Relaxed structures: Al0.1875Ga0.8125As/GaP0.6875Sb0.3125 on GaAs(001)

Each layer is strained to the substrate's lattice, and an alloy is one quasirandom cell.

A superlattice of the two layers (Al4As24Ga44P18Sb6), relaxed in r2SCAN:
96
Lattice="7.9917 0 0 0 7.9917 0 0 0 33.874" pbc="T T T"
Al 0 7.986 0.641
Ga 3.994 7.977 0.626
Ga 0.026 3.993 0.709
Ga 3.964 4.007 0.677
As 2.005 3.999 2.132
As 5.983 4.001 2.081
As 2 7.982 2.066
As 5.99 7.984 2.06
Ga 2.006 1.981 3.511
Ga 5.985 1.993 3.491
Ga 2.001 6.005 3.523
Ga 5.989 5.996 3.503
As 4 1.992 4.935
As 7.987 1.992 4.922
As 3.999 5.998 4.94
As 7.987 5.998 4.935
Al 0 3.992 6.344
Ga 3.999 0 6.365
Al 7.99 0.002 6.351
Ga 3.997 3.994 6.357
As 1.995 0.001 7.779
As 5.999 0.001 7.777
As 1.995 3.995 7.777
As 5.998 3.995 7.776
Ga 2.002 1.998 9.208
Ga 5.991 1.995 9.201
Ga 2.001 5.994 9.207
Ga 5.992 5.997 9.199
As 4.002 1.992 10.631
As 7.987 1.989 10.627
As 4.002 6.001 10.628
As 7.988 6.003 10.628
Ga 4.011 3.997 12.038
Ga 7.977 3.995 12.032
Al 0.001 0.001 12.067
Ga 3.996 0 12.07
As 1.997 3.995 13.418
As 1.996 0.001 13.497
As 5.997 0.001 13.5
As 5.995 3.996 13.484
Ga 2.001 2.043 14.878
Ga 5.993 2.004 14.925
Ga 1.999 5.949 14.873
Ga 5.994 5.989 14.924
As 0.025 2.035 16.329
As 3.972 2.036 16.324
As 0.026 5.957 16.32
As 3.971 5.956 16.318
Ga 0.126 7.987 17.673
Ga 3.864 7.99 17.664
Ga 0.006 4.002 17.823
Ga 3.992 3.999 17.817
P 2.002 7.988 19.098
Sb 5.986 7.985 19.134
P 2.003 4.004 19.16
P 5.989 4.004 19.176
Ga 1.998 1.977 20.454
Ga 2.01 6.02 20.48
Ga 5.991 2.116 20.599
Ga 5.983 5.877 20.629
P 0.042 1.998 21.84
P 3.951 2 21.849
P 0.044 5.999 21.855
P 3.951 5.994 21.914
Ga 0.129 3.994 23.124
Ga 0.013 0.008 23.208
Ga 3.845 3.961 23.179
Ga 3.986 0.042 23.251
P 1.974 0.026 24.587
P 6.024 0.053 24.586
P 1.96 3.96 24.575
Sb 6.01 3.979 24.622
Ga 1.99 5.967 25.832
Ga 1.889 2.014 25.977
Ga 5.992 6.17 25.999
Ga 6.146 1.862 26.139
P 0.073 1.993 27.54
Sb 3.963 1.988 27.547
Sb 0.053 5.997 27.529
Sb 3.936 5.988 27.539
Ga 0.174 0.13 28.99
Ga 0.008 3.87 29.057
Ga 3.785 7.986 29.136
Ga 4.006 3.982 29.194
Sb 6.011 0.013 30.446
P 1.976 3.965 30.468
P 6.027 3.956 30.48
P 1.942 0.025 30.553
Ga 1.958 5.961 31.823
Ga 1.991 2.023 31.872
Ga 6.028 5.859 31.898
Ga 5.994 2.108 31.953
P 0.015 2.028 33.241
P 3.975 2.026 33.225
P 0.016 5.954 33.23
P 3.978 5.959 33.163
